Relaxed structures from a DFT study of an O vacancy near the interface of amorphous Al2O3 on amorphous SiO2

They can include metastable forms and reference structures, such as a clean host or a free molecule. Learned potentials proposed many of the starting structures, and made any amorphous part.

A periodic cell (Al52O147Si35, charge +1, net moment 1 μB), relaxed in r2SCAN:
234
Lattice="11 0 0 0 11 0 0 0 24.3453" pbc="T T T"
Al 5.345 1.003 0.139
Al 2.395 8.331 0.052
Al 2.504 2.918 0.163
O 2.88 6.322 0.209
Si 7.113 7.397 0.239
O 1.066 1.94 0.383
Si 8.912 5.139 0.422
O 4.195 8.677 0.362
O 4.072 2.167 0.553
Al 6.015 4.798 0.593
O 2.364 10.246 0.611
Al 0.881 0.197 0.737
Al 10.535 2.803 0.83
O 9.451 1.535 1.151
O 7.668 4.336 1.175
O 6.065 6.529 1.186
Al 9.852 7.73 1.17
O 8.093 8.286 1.235
Al 3.833 9.997 1.591
O 5.136 0.175 1.744
O 9.549 6.018 1.676
O 1.87 7.943 1.716
O 2.631 3.751 1.791
Al 2.394 6.256 1.953
O 5.448 4.113 2.102
Al 4.161 2.975 2.211
O 10.937 3.547 2.386
Al 8.504 1.258 2.523
O 10.517 8.552 2.512
O 0.626 10.862 2.497
Al 7.413 9.094 2.787
Al 1.283 9.192 2.84
O 7.498 10.831 2.765
Al 5.442 6.752 2.921
Al 7.14 4.094 3.009
Al 10.335 5.127 3.028
O 1.192 5.543 3.043
O 5.827 8.437 2.98
O 7.095 2.26 3.112
Al 1.508 3.685 3.248
O 3.701 6.41 3.199
O 3.07 9.854 3.172
Al 5.921 0.857 3.253
O 4.421 1.986 3.642
O 8.794 4.279 3.76
Al 0.326 0.885 3.886
O 9.609 1.385 3.924
O 1.658 1.999 3.923
O 6.414 5.606 3.945
O 8.392 8.442 4.104
Al 10.176 8.042 4.188
O 10.088 6.325 4.304
O 2.792 4.054 4.453
O 0.92 8.572 4.505
Al 3.852 10.279 4.68
O 5.545 10.824 4.678
Al 3.012 5.749 4.794
Al 3.176 2.332 5.01
Al 9.376 2.633 5.181
O 10.882 3.539 5.282
Al 9.119 5.297 5.391
O 0.238 10.952 5.437
O 2.995 0.524 5.612
O 3.504 8.811 5.619
O 4.398 5.692 5.828
Al 6.2 5.934 5.768
Al 7.74 8.258 5.758
O 7.986 6.488 6.047
Al 1.819 8.328 5.973
O 8.375 3.783 6.103
O 6.021 7.744 6.092
O 7.994 10.063 6.106
Al 6.473 0.056 6.223
O 1.98 6.596 6.159
Al 9.618 10.792 6.306
Al 1.583 0.154 6.589
O 9.517 1.514 6.6
O 6.586 1.694 6.59
O 3.556 2.949 6.704
O 10.299 5.541 6.756
Al 4.671 8.527 6.891
Al 10.997 3.961 6.972
O 6.112 4.618 7.051
Al 7.141 3.19 7.167
O 5.596 9.98 7.239
Al 4.35 4.55 7.287
O 1.637 9.515 7.364
O 1.264 1.495 7.665
O 1.565 4.245 7.654
Al 1.868 5.948 7.902
Al 9.817 6.727 7.898
O 10.024 10.635 8.039
Al 10.525 1.413 8.308
Al 2.531 2.816 8.25
O 3.579 5.893 8.35
O 10.16 3.189 8.374
O 8.784 8.111 8.451
O 3.973 8.769 8.522
O 0.472 6.936 8.554
O 8.687 5.683 8.857
O 7.373 3.287 8.97
O 4.265 3.628 8.989
Al 2.407 9.393 9.028
Al 5.685 9.621 8.992
Al 8.929 9.757 9.107
O 7.308 10.396 9.27
Al 8.982 4.009 9.405
Al 7.718 7.049 9.438
O 6.203 7.942 9.625
O 5.048 0.13 9.711
Al 5.842 3.656 9.849
O 1.938 2.729 9.932
O 2.424 10.867 9.97
O 10.849 1.06 10.122
Al 3.743 5.335 10.151
O 1.797 5.443 10.162
Al 0.731 6.866 10.343
O 1.916 8.218 10.328
O 5.64 5.301 10.408
Al 6.671 0.652 10.497
O 9.564 9.875 10.703
Al 1.59 1.244 10.817
O 8.31 1.227 10.854
O 9.823 4.143 10.918
Si 9.669 0.412 11.133
O 5.922 2.406 11.109
O 4.019 6.873 11.146
Al 4.04 10.841 11.124
O 7.777 6.784 11.159
O 10.315 7.25 11.192
Al 1.532 3.946 11.279
Al 5.864 6.978 11.262
Si 2.955 7.995 11.644
O 3.338 4.146 11.689
O 3.708 9.337 11.897
O 5.838 10.916 11.932
O 3.092 0.992 12.069
O 0.941 2.36 12.188
O 7.611 3.979 12.204
Si 9.059 7.082 12.173
Si 9.192 4.283 12.409
Si 6.451 2.968 12.602
O 0.906 4.971 12.579
O 10.189 0.599 12.651
O 1.983 7.373 12.755
O 6.026 7.781 12.816
O 9.256 5.749 13.061
O 8.602 8.269 13.158
Si 10.777 1.974 13.3
O 5.329 3.875 13.335
Si 3.72 4.029 13.29
O 9.732 3.173 13.416
Si 6.119 0.252 13.498
O 6.891 1.694 13.497
Si 1.641 5.982 13.572
Si 3.251 1.111 13.71
Si 7.105 8.425 13.824
O 3.119 2.696 14.011
O 3.077 5.318 14.038
O 6.917 10.03 14.133
O 4.677 0.518 14.171
O 2.155 0.2 14.451
O 0.143 1.683 14.833
O 0.672 6.403 14.767
O 7.07 7.726 15.276
Si 1.068 0.601 15.592
O 0.259 10.335 16.132
Si 10.976 6.505 16.208
O 9.794 5.415 16.432
O 10.328 7.973 16.439
O 1.821 1.296 16.813
Si 6.875 7.827 16.872
O 5.403 7.266 17.239
O 1.14 6.264 17.289
Si 10.685 9.321 17.255
O 7.085 9.402 17.332
O 8.148 1.173 17.614
O 7.806 6.712 17.583
O 1.707 3.724 17.663
Si 8.842 5.492 17.753
O 8.185 3.994 17.95
O 3.201 8.293 17.916
O 9.448 9.973 18.042
Si 1.863 2.2 18.13
Si 7.963 10.576 18.091
Si 1.87 5.214 18.254
O 3.428 5.661 18.271
Si 4.221 7.086 18.29
O 0.711 8.964 18.435
Si 8.004 2.506 18.598
O 3.293 1.984 18.862
O 9.764 6.009 18.988
Si 2.204 8.97 18.984
O 0.737 1.694 19.21
O 6.52 2.274 19.246
O 2.632 10.485 19.238
O 7.297 10.758 19.574
O 1.138 5.198 19.711
O 4.721 7.246 19.845
Si 3.328 0.755 19.92
O 9.051 2.424 19.862
O 4.832 0.379 20.236
Si 6.333 0.936 20.163
Si 10.693 5.7 20.275
O 2.334 8.097 20.348
Si 0.789 1.351 20.812
O 9.765 4.679 21.109
Si 3.668 7.507 21.053
O 2.374 1.173 21.192
Si 9.587 3.109 21.242
O 10.956 0.054 21.282
O 0.008 6.834 21.347
O 0.069 2.552 21.613
O 6.616 1.325 21.681
O 3.383 6.188 21.932
O 4.294 8.622 22.047
O 9.892 8.933 22.166
O 8.563 2.823 22.461
Si 10.091 10.481 22.542
Si 0.011 7.833 22.595
O 8.664 0.205 22.744
Si 7.712 1.5 22.835
O 1.509 8.332 22.941
O 2.491 4.057 23.256
Si 3.437 5.348 23.303
Si 5.043 9.141 23.343
O 5.097 10.714 23.393
O 6.462 8.358 23.507
O 4.963 4.886 23.621
O 7.988 6.199 23.893
O 10.49 7.255 24.022
O 10.822 10.493 23.97
O 6.88 1.723 24.208
O 10.021 4.17 24.219

A periodic cell (Al52O147Si35, charge +2), relaxed in r2SCAN:
234
Lattice="11 0 0 0 11 0 0 0 24.3453" pbc="T T T"
Al 5.388 1.023 0.123
Al 2.376 8.241 0.081
Al 2.514 2.884 0.161
O 2.886 6.312 0.231
Si 7.096 7.471 0.313
O 1.052 1.932 0.358
Si 8.873 5.152 0.439
O 4.127 8.759 0.357
O 4.095 2.157 0.571
Al 5.997 4.922 0.658
O 2.163 10.223 0.736
Al 0.669 0.227 0.798
Al 10.543 2.817 0.814
Al 9.914 7.694 1.042
O 9.573 1.456 1.194
O 7.63 4.38 1.222
O 6.053 6.674 1.341
O 8.164 8.307 1.268
Al 3.732 10.131 1.515
O 5.156 0.147 1.719
O 9.574 6.022 1.666
O 2.615 3.719 1.797
O 1.966 7.902 1.777
Al 2.473 6.234 2.01
O 5.411 4.149 2.11
Al 4.156 2.979 2.227
O 10.642 8.532 2.33
O 10.947 3.562 2.364
Al 8.504 1.272 2.512
O 0.555 10.882 2.582
Al 7.729 9.124 2.849
Al 1.378 9.264 2.757
O 7.512 10.83 2.756
Al 7.109 4.066 3.03
Al 10.344 5.105 3.037
O 7.061 2.242 3.066
O 1.233 5.54 3.082
Al 5.544 6.725 3.118
Al 5.893 0.834 3.248
O 3.129 9.881 3.16
Al 1.501 3.675 3.264
O 3.772 6.449 3.274
O 4.378 1.947 3.637
O 6.405 8.219 3.625
O 8.791 4.253 3.747
Al 0.247 0.883 3.965
O 9.556 1.454 3.951
O 1.565 2.014 4.015
O 6.397 5.458 4.029
Al 10.354 8.006 3.97
O 8.794 8.724 4.208
O 10.096 6.352 4.26
O 2.804 4.024 4.443
O 0.944 8.609 4.484
Al 3.808 10.294 4.723
O 5.502 10.823 4.684
Al 3 5.717 4.837
Al 3.133 2.311 5.035
Al 9.333 2.808 5.109
O 10.828 3.749 5.248
Al 9.094 5.426 5.4
Al 7.403 8.302 5.383
O 0.085 10.918 5.49
O 2.886 0.494 5.629
O 3.485 8.822 5.653
O 4.404 5.569 5.814
Al 6.186 5.897 5.848
O 7.91 6.635 5.82
Al 1.826 8.307 5.977
O 7.886 10.074 6.05
O 8.344 3.922 6.108
O 1.981 6.589 6.194
O 5.895 7.673 6.245
Al 6.391 0.076 6.254
Al 9.43 10.968 6.284
Al 1.469 0.102 6.622
O 6.593 1.721 6.56
O 9.465 1.686 6.565
O 3.56 2.904 6.726
O 10.23 5.739 6.791
Al 10.963 4.138 6.948
Al 4.583 8.513 7.001
O 6.131 4.63 7.143
Al 7.169 3.203 7.172
Al 4.36 4.529 7.306
O 5.503 10.003 7.26
O 1.536 9.456 7.391
O 1.199 1.503 7.635
O 1.573 4.274 7.578
Al 1.928 5.939 8.047
O 9.883 10.758 8
Al 9.867 6.739 8.148
Al 2.464 2.803 8.191
Al 10.473 1.521 8.271
O 3.687 5.978 8.293
O 10.162 3.317 8.353
O 8.816 8.147 8.494
O 3.879 8.828 8.602
O 0.514 6.905 8.703
O 8.607 5.708 8.886
O 7.387 3.257 8.979
O 4.278 3.696 9.008
Al 5.624 9.696 9.025
Al 2.286 9.342 9.123
Al 8.889 9.813 9.121
O 7.263 10.445 9.291
Al 8.951 4.045 9.42
Al 7.642 7.111 9.41
O 6.141 8.009 9.623
O 5.014 0.257 9.685
Al 5.865 3.696 9.847
O 1.955 2.726 9.887
O 1.936 5.385 9.945
O 2.324 10.867 9.983
O 10.805 1.184 10.088
Al 3.835 5.374 10.087
O 5.696 5.356 10.386
Al 6.646 0.733 10.5
O 1.892 8.153 10.483
Al 0.77 6.704 10.574
O 9.568 9.985 10.694
Al 1.537 1.288 10.81
O 8.278 1.314 10.873
O 9.776 4.211 10.931
Si 9.65 0.522 11.116
O 5.906 2.485 11.138
O 7.741 6.879 11.14
O 10.259 7.345 11.106
Al 4.002 10.928 11.078
Al 1.622 4.006 11.175
O 4.017 6.846 11.205
Al 5.86 7.034 11.287
O 3.346 4.149 11.691
Si 3.031 8.043 11.711
O 3.846 9.366 11.749
O 5.821 10.997 11.918
O 3.004 0.996 12.069
O 1.024 5.516 12.146
Si 9.037 7.184 12.127
O 0.948 2.567 12.168
O 7.578 4.039 12.284
Si 9.146 4.373 12.423
O 10.245 0.747 12.605
Si 6.411 3.022 12.646
O 6.011 7.816 12.846
O 9.254 5.853 13.02
O 2.228 7.623 13.039
O 8.588 8.361 13.127
Si 10.807 2.112 13.295
Si 3.676 4.012 13.297
O 9.794 3.334 13.446
O 5.285 3.926 13.379
Si 6.09 0.288 13.493
O 6.84 1.743 13.534
Si 1.668 6.17 13.523
Si 3.208 1.089 13.713
Si 7.103 8.476 13.829
O 3.1 2.674 14.017
O 2.921 5.253 14.016
O 6.898 10.077 14.132
O 4.632 0.494 14.152
O 2.106 0.179 14.439
O 0.552 6.37 14.635
O 0.177 1.76 14.812
O 7.106 7.763 15.272
Si 1.026 0.611 15.576
Si 10.938 6.492 16.126
O 0.17 10.367 16.092
O 9.753 5.414 16.366
O 10.334 7.97 16.392
O 1.797 1.248 16.816
Si 6.88 7.837 16.866
O 1.15 6.219 17.146
O 5.404 7.273 17.21
Si 10.674 9.315 17.224
O 7.074 9.406 17.344
O 8.156 1.157 17.605
O 1.704 3.692 17.6
O 7.801 6.712 17.573
Si 8.824 5.478 17.706
O 8.171 3.98 17.905
O 3.209 8.292 17.914
Si 1.861 2.183 18.112
Si 1.879 5.197 18.147
O 9.446 9.936 18.05
Si 7.972 10.566 18.096
O 3.434 5.649 18.171
Si 4.221 7.072 18.255
O 0.73 8.955 18.38
Si 8.009 2.5 18.573
O 3.301 1.985 18.83
O 9.774 5.97 18.928
Si 2.209 8.981 18.968
O 0.75 1.699 19.22
O 6.536 2.27 19.244
O 2.614 10.502 19.221
O 1.169 5.211 19.615
O 7.324 10.759 19.587
O 9.075 2.438 19.823
O 4.704 7.191 19.822
Si 3.341 0.761 19.893
O 4.842 0.358 20.191
Si 6.338 0.929 20.151
Si 10.726 5.688 20.197
O 2.353 8.14 20.355
Si 0.821 1.337 20.817
Si 3.674 7.499 21.035
O 9.839 4.674 21.086
O 2.413 1.193 21.18
Si 9.605 3.109 21.208
O 0.054 6.855 21.233
O 0.046 0.01 21.312
O 0.06 2.51 21.625
O 6.579 1.313 21.685
O 3.352 6.2 21.94
O 4.354 8.584 22.039
O 9.89 8.903 22.125
O 8.544 2.838 22.403
Si 0.01 7.792 22.519
Si 10.101 10.447 22.514
O 8.693 0.22 22.644
Si 7.728 1.497 22.782
O 1.479 8.297 22.979
O 2.556 4.04 23.269
Si 3.454 5.361 23.306
Si 5.005 9.19 23.342
O 4.987 10.767 23.38
O 5.002 5.004 23.649
O 6.448 8.474 23.626
O 10.435 7.116 23.891
O 7.89 6.224 23.965
O 10.724 10.409 23.998
O 6.959 1.663 24.206
O 9.932 4.143 24.216

A periodic cell (Al52O147Si35, charge +2), relaxed in r2SCAN:
234
Lattice="11 0 0 0 11 0 0 0 24.3453" pbc="T T T"
Al 2.432 8.133 0.141
Al 5.325 1.052 0.225
Al 2.55 3.029 0.221
O 2.948 6.295 0.163
Si 7.145 7.477 0.427
O 4.194 8.674 0.428
O 1.156 2.003 0.531
Si 8.951 5.179 0.517
Al 6.037 4.872 0.639
O 4.051 2.211 0.723
Al 0.897 0.244 0.829
Al 10.607 2.862 0.927
O 2.253 10.089 0.888
O 9.518 1.577 1.203
O 7.677 4.383 1.222
Al 9.899 7.744 1.174
O 6.077 6.583 1.326
O 8.145 8.278 1.477
O 2.681 4.068 1.747
O 9.678 6.048 1.741
Al 3.842 9.969 1.659
O 5.144 0.134 1.794
O 1.872 7.707 1.787
Al 2.485 5.99 1.956
O 5.458 4.143 2.131
Al 4.083 3.126 2.35
O 0.049 3.667 2.444
Al 8.478 1.222 2.492
O 10.594 8.612 2.469
O 0.669 10.871 2.596
Al 1.413 9.163 2.763
O 7.5 10.801 2.848
Al 7.089 4.072 3.027
Al 5.501 6.67 3.095
Al 7.536 9.068 3.089
O 7.095 2.241 3.151
Al 10.414 5.211 3.168
O 3.766 6.348 3.211
Al 5.884 0.826 3.3
O 3.194 9.641 3.271
O 1.327 5.592 3.398
O 6.033 8.281 3.422
O 8.796 4.349 3.636
O 4.403 1.954 3.652
Al 1.305 3.704 3.738
O 9.609 1.458 3.878
Al 0.276 0.829 3.963
O 1.575 1.974 4.148
O 6.366 5.44 4.115
Al 10.259 8.137 4.109
O 10.012 6.458 4.38
O 2.934 3.975 4.473
O 8.629 8.684 4.459
O 0.924 8.634 4.559
Al 2.857 5.752 4.693
O 5.527 10.762 4.721
Al 9.343 2.983 4.757
Al 3.953 9.92 4.846
Al 3.189 2.118 5.003
O 10.895 3.928 5
Al 8.903 5.54 5.403
O 0.136 10.979 5.53
O 2.99 0.254 5.626
O 3.577 8.444 5.795
O 8.15 3.915 5.854
O 4.285 5.875 5.877
O 7.713 6.74 5.941
Al 6.172 5.778 5.99
Al 1.816 8.222 6.003
O 8.243 10.426 6.086
O 1.783 6.489 6.208
Al 7.878 8.553 6.232
Al 6.549 10.898 6.183
O 9.782 2.155 6.325
Al 9.62 0.425 6.36
Al 1.544 0.01 6.609
O 6.546 1.508 6.656
O 3.404 2.775 6.653
Al 10.652 3.759 6.889
O 5.836 4.213 6.869
O 9.928 5.434 6.896
O 6.204 9.271 6.879
Al 7.142 3.045 6.984
Al 4.113 4.395 7.108
Al 4.259 7.325 7.245
O 1.528 9.38 7.401
O 1.317 4.066 7.502
O 5.895 6.713 7.623
O 1.287 1.329 7.726
O 8.928 8.306 7.783
Al 1.554 5.758 7.96
O 9.907 0.094 8.077
Al 9.553 6.635 8.144
Al 2.372 2.725 8.181
O 3.384 5.928 8.189
O 3.936 8.7 8.407
O 10.058 3.114 8.559
O 0.235 6.779 8.668
Al 5.687 9.456 8.664
Al 10.802 1.506 8.755
O 7.333 3.178 8.767
O 3.95 3.573 8.853
Al 8.939 9.792 8.871
O 8.325 5.668 9.02
Al 2.377 9.255 9.03
O 7.297 10.363 8.989
Al 6.672 6.456 9.325
O 5.055 0.006 9.443
Al 5.681 3.479 9.4
Al 8.81 3.948 9.536
O 6.058 8.118 9.782
O 1.679 2.581 9.863
O 5.544 5.149 9.864
O 1.734 5.282 9.867
Al 3.665 5.226 10.036
O 2.437 10.733 9.987
Al 6.686 0.55 10.221
O 10.95 0.84 10.379
O 1.841 8.023 10.362
Al 0.55 6.622 10.49
O 9.485 9.759 10.534
O 8.309 1.102 10.749
O 5.836 2.342 10.756
Al 1.661 1.146 10.941
O 10.104 4.151 10.878
Al 4.115 10.75 10.93
O 9.945 7.12 10.953
Al 1.29 3.929 11.112
Si 9.605 0.229 11.163
O 4.032 6.676 11.188
O 7.267 6.726 11.243
O 3.164 4.047 11.494
Al 5.686 7.705 11.482
O 4.019 9.084 11.493
O 7.767 3.809 11.567
Si 2.979 7.878 11.57
O 5.876 10.914 11.74
O 3.145 0.829 12.028
Si 8.712 7.004 11.991
Si 6.439 3.029 12.148
O 0.946 5.52 12.135
O 0.934 2.377 12.263
Si 9.218 4.237 12.268
O 10.063 0.526 12.697
O 5.383 4.075 12.805
O 9.032 5.676 12.911
Si 3.757 4.031 13.024
O 2.208 7.614 12.95
O 8.544 8.237 13.024
O 5.919 8.189 13.107
O 6.815 1.863 13.19
Si 6.226 0.34 13.292
Si 10.707 1.908 13.298
O 9.666 3.142 13.331
Si 1.682 6.145 13.474
Si 3.39 1.074 13.664
O 3.415 2.676 13.843
O 3.003 5.236 13.81
Si 7.229 8.662 13.901
O 4.801 0.407 14.049
O 7.235 10.312 13.979
O 2.245 0.308 14.471
O 0.647 6.328 14.666
O 0.113 1.654 14.818
O 7.289 8.025 15.363
Si 1.131 0.67 15.611
Si 0.03 6.542 16.162
O 0.413 10.363 16.167
O 9.837 5.483 16.444
O 10.437 8.033 16.388
O 1.842 1.44 16.8
Si 6.976 7.975 16.947
O 1.242 6.324 17.187
O 5.49 7.386 17.209
Si 10.785 9.352 17.269
O 7.133 9.524 17.472
O 7.887 6.818 17.614
O 8.247 1.267 17.686
O 1.797 3.829 17.661
Si 8.898 5.573 17.782
O 3.287 8.394 17.937
O 8.226 4.084 17.983
O 9.542 10.034 18.023
Si 1.923 2.311 18.144
Si 1.958 5.325 18.224
O 3.516 5.77 18.233
Si 8.075 10.678 18.177
Si 4.317 7.189 18.277
O 0.781 8.951 18.465
Si 8.067 2.604 18.66
O 3.357 2.058 18.852
O 9.832 6.067 19.011
Si 2.279 9.045 19.014
O 0.792 1.844 19.23
O 2.643 10.586 19.214
O 6.587 2.352 19.308
O 1.228 5.343 19.68
O 7.435 10.869 19.672
O 4.83 7.318 19.829
Si 3.386 0.829 19.91
O 9.116 2.544 19.916
O 4.894 0.425 20.202
Si 6.393 1.007 20.215
Si 10.78 5.789 20.291
O 2.472 8.215 20.397
Si 0.844 1.441 20.82
Si 3.796 7.555 21.06
O -0.001 0.127 21.22
O 2.434 1.249 21.183
O 9.897 4.76 21.17
Si 9.643 3.197 21.314
O 0.087 6.951 21.335
O 0.108 2.592 21.689
O 6.605 1.378 21.753
O 3.47 6.202 21.881
O 4.479 8.583 22.107
O 9.978 9.034 22.197
O 8.564 2.912 22.496
Si 10.165 10.594 22.52
Si 0.08 7.916 22.611
O 8.729 0.304 22.742
Si 7.736 1.565 22.878
O 1.583 8.357 23.017
O 2.622 4.035 23.203
Si 3.534 5.353 23.245
Si 5.071 9.188 23.443
O 4.981 10.768 23.484
O 5.068 4.948 23.61
O 6.533 8.519 23.745
O 10.935 10.669 23.92
O 8.03 6.302 24.049
O 10.508 7.311 24.012
O 6.901 1.709 24.274
O 10.042 4.198 24.296

A periodic cell (Al52O147Si35, charge +1, net moment 1 μB), relaxed in r2SCAN:
234
Lattice="11 0 0 0 11 0 0 0 24.3453" pbc="T T T"
Al 2.441 8.198 0.132
Al 5.309 1.034 0.233
Al 2.547 3.03 0.233
O 2.934 6.31 0.165
Si 7.163 7.445 0.381
O 4.239 8.634 0.435
O 1.159 1.991 0.511
Si 8.96 5.165 0.5
Al 6.043 4.84 0.622
O 4.052 2.216 0.719
O 2.379 10.138 0.739
Al 0.987 0.214 0.779
Al 10.603 2.848 0.9
O 9.467 1.606 1.158
O 7.687 4.361 1.199
O 6.095 6.549 1.28
Al 9.89 7.757 1.295
O 8.119 8.27 1.446
O 9.671 6.026 1.728
Al 3.868 9.926 1.679
O 5.134 0.132 1.794
O 2.678 4.058 1.758
O 1.839 7.75 1.756
Al 2.463 6.017 1.947
O 5.469 4.141 2.132
Al 4.091 3.126 2.356
O 0.058 3.661 2.407
Al 8.48 1.216 2.476
O 0.721 10.822 2.53
O 10.531 8.582 2.642
O 7.488 10.803 2.806
Al 1.351 9.09 2.856
Al 7.109 4.066 3.02
Al 5.485 6.672 3.038
Al 7.447 9.063 3.029
O 7.103 2.233 3.151
Al 10.41 5.195 3.155
O 3.753 6.343 3.189
Al 5.892 0.818 3.295
O 5.887 8.337 3.251
O 3.165 9.638 3.264
O 1.325 5.59 3.373
O 8.812 4.285 3.618
O 4.43 1.959 3.653
Al 1.337 3.696 3.676
O 9.655 1.418 3.832
Al 0.329 0.797 3.903
O 1.622 1.957 4.07
O 6.396 5.49 4.088
O 9.98 6.411 4.351
Al 10.193 8.145 4.368
O 8.434 8.591 4.392
O 2.944 3.972 4.463
O 1.002 8.592 4.556
Al 9.386 2.933 4.738
Al 2.857 5.753 4.691
O 5.535 10.735 4.704
Al 3.947 9.894 4.835
Al 3.209 2.115 4.992
O 10.938 3.886 4.968
Al 8.935 5.495 5.417
O 0.212 10.971 5.487
O 3.027 0.265 5.621
O 3.553 8.44 5.822
O 8.205 3.848 5.853
O 4.297 5.875 5.864
Al 6.185 5.802 5.978
O 7.766 6.678 6.023
Al 1.757 8.193 6.05
O 8.28 10.417 6.037
O 1.798 6.448 6.208
Al 7.992 8.533 6.221
Al 6.58 10.871 6.154
Al 9.685 0.359 6.327
O 9.867 2.094 6.297
Al 1.591 0.002 6.602
O 3.438 2.775 6.649
O 6.559 1.481 6.653
Al 10.713 3.715 6.848
O 5.87 4.22 6.823
O 9.981 5.371 6.891
O 6.239 9.278 6.896
Al 7.142 3.025 6.97
Al 4.149 4.402 7.096
Al 4.261 7.352 7.238
O 1.551 9.396 7.43
O 1.359 4.042 7.505
O 5.885 6.722 7.612
O 1.321 1.315 7.735
Al 1.565 5.741 7.946
O 8.822 8.299 7.922
Al 9.573 6.663 8.044
O 9.921 0.052 8.064
Al 2.417 2.715 8.183
O 3.396 5.943 8.191
O 3.957 8.717 8.424
O 10.097 3.093 8.519
Al 10.795 1.473 8.703
O 0.24 6.757 8.659
Al 5.709 9.485 8.663
O 7.351 3.191 8.766
O 4.005 3.594 8.85
Al 8.924 9.794 8.916
O 8.354 5.694 8.964
Al 2.394 9.258 9.038
O 7.299 10.413 9.027
Al 6.715 6.497 9.277
Al 5.724 3.508 9.448
Al 8.866 3.996 9.424
O 5.051 0.027 9.47
O 6.07 8.136 9.782
O 1.764 2.587 9.877
O 5.585 5.189 9.866
O 1.762 5.281 9.873
Al 3.703 5.253 10.014
O 2.43 10.73 10.006
Al 6.677 0.576 10.258
O 10.941 0.894 10.364
O 1.859 8.012 10.357
Al 0.559 6.618 10.467
O 9.489 9.804 10.573
O 8.293 1.139 10.802
O 5.831 2.369 10.809
O 10.012 4.179 10.839
Al 1.663 1.15 10.928
Al 4.107 10.749 10.944
O 10.004 7.174 10.997
Al 1.376 3.929 11.114
Si 9.607 0.281 11.174
O 4.053 6.684 11.191
O 7.323 6.756 11.225
O 3.208 4.067 11.514
Al 5.719 7.679 11.466
O 4.004 9.095 11.524
Si 2.986 7.875 11.574
O 7.699 3.85 11.7
O 5.863 10.921 11.771
O 3.133 0.828 12.042
Si 8.753 7.036 11.998
O 0.942 5.479 12.136
Si 6.413 3.031 12.229
O 0.955 2.408 12.251
Si 9.184 4.268 12.257
O 10.095 0.568 12.702
O 5.361 4.068 12.907
O 9.066 5.71 12.918
O 2.198 7.588 12.943
O 8.551 8.257 13.046
Si 3.739 4.026 13.064
O 5.924 8.161 13.099
Si 6.196 0.326 13.327
O 6.78 1.848 13.259
Si 10.727 1.959 13.289
O 9.693 3.19 13.318
Si 1.655 6.128 13.47
Si 3.363 1.062 13.675
O 2.966 5.22 13.848
O 3.376 2.663 13.866
Si 7.22 8.648 13.905
O 7.199 10.294 14.018
O 4.765 0.387 14.077
O 2.215 0.295 14.48
O 0.621 6.333 14.665
O 0.125 1.709 14.817
O 7.267 8 15.368
Si 1.107 0.694 15.61
Si 0.011 6.554 16.159
O 0.36 10.403 16.169
O 10.424 8.05 16.38
O 9.817 5.501 16.464
O 1.831 1.449 16.804
Si 6.948 7.973 16.948
O 1.221 6.335 17.189
O 5.462 7.389 17.218
Si 10.759 9.37 17.264
O 7.104 9.528 17.459
O 7.855 6.821 17.63
O 8.226 1.272 17.682
O 1.779 3.841 17.676
Si 8.886 5.594 17.806
O 3.266 8.411 17.94
O 8.233 4.095 18.018
O 9.509 10.03 18.026
Si 1.909 2.319 18.146
Si 1.926 5.341 18.238
Si 8.045 10.681 18.17
O 3.485 5.785 18.253
Si 4.29 7.202 18.291
O 0.761 8.976 18.456
Si 8.056 2.603 18.669
O 3.342 2.061 18.853
O 9.815 6.125 19.026
Si 2.254 9.052 19.02
O 0.778 1.853 19.23
O 2.625 10.588 19.24
O 6.569 2.357 19.303
O 1.188 5.362 19.69
O 7.403 10.869 19.661
O 4.802 7.336 19.84
Si 3.367 0.838 19.922
O 9.096 2.506 19.926
O 4.875 0.439 20.21
Si 6.377 1.014 20.218
Si 10.743 5.803 20.316
O 2.432 8.197 20.388
Si 0.827 1.463 20.824
O 9.824 4.751 21.126
Si 3.76 7.558 21.074
O 10.974 0.157 21.219
O 2.417 1.271 21.188
Si 9.616 3.19 21.315
O 0.045 6.902 21.424
O 6.606 1.383 21.748
O 0.1 2.626 21.68
O 3.457 6.195 21.882
O 4.428 8.598 22.113
O 9.985 9.046 22.167
O 8.553 2.904 22.504
Si 10.156 10.6 22.524
Si 0.059 7.93 22.66
O 8.714 0.296 22.754
Si 7.722 1.559 22.893
O 1.581 8.346 23.003
O 2.598 4.043 23.215
Si 3.516 5.357 23.259
Si 5.087 9.164 23.442
O 5.043 10.743 23.474
O 5.048 4.93 23.608
O 6.543 8.459 23.672
O 10.947 10.68 23.909
O 8.051 6.271 24.006
O 10.484 7.43 24.092
O 6.87 1.722 24.269
O 10.061 4.199 24.265
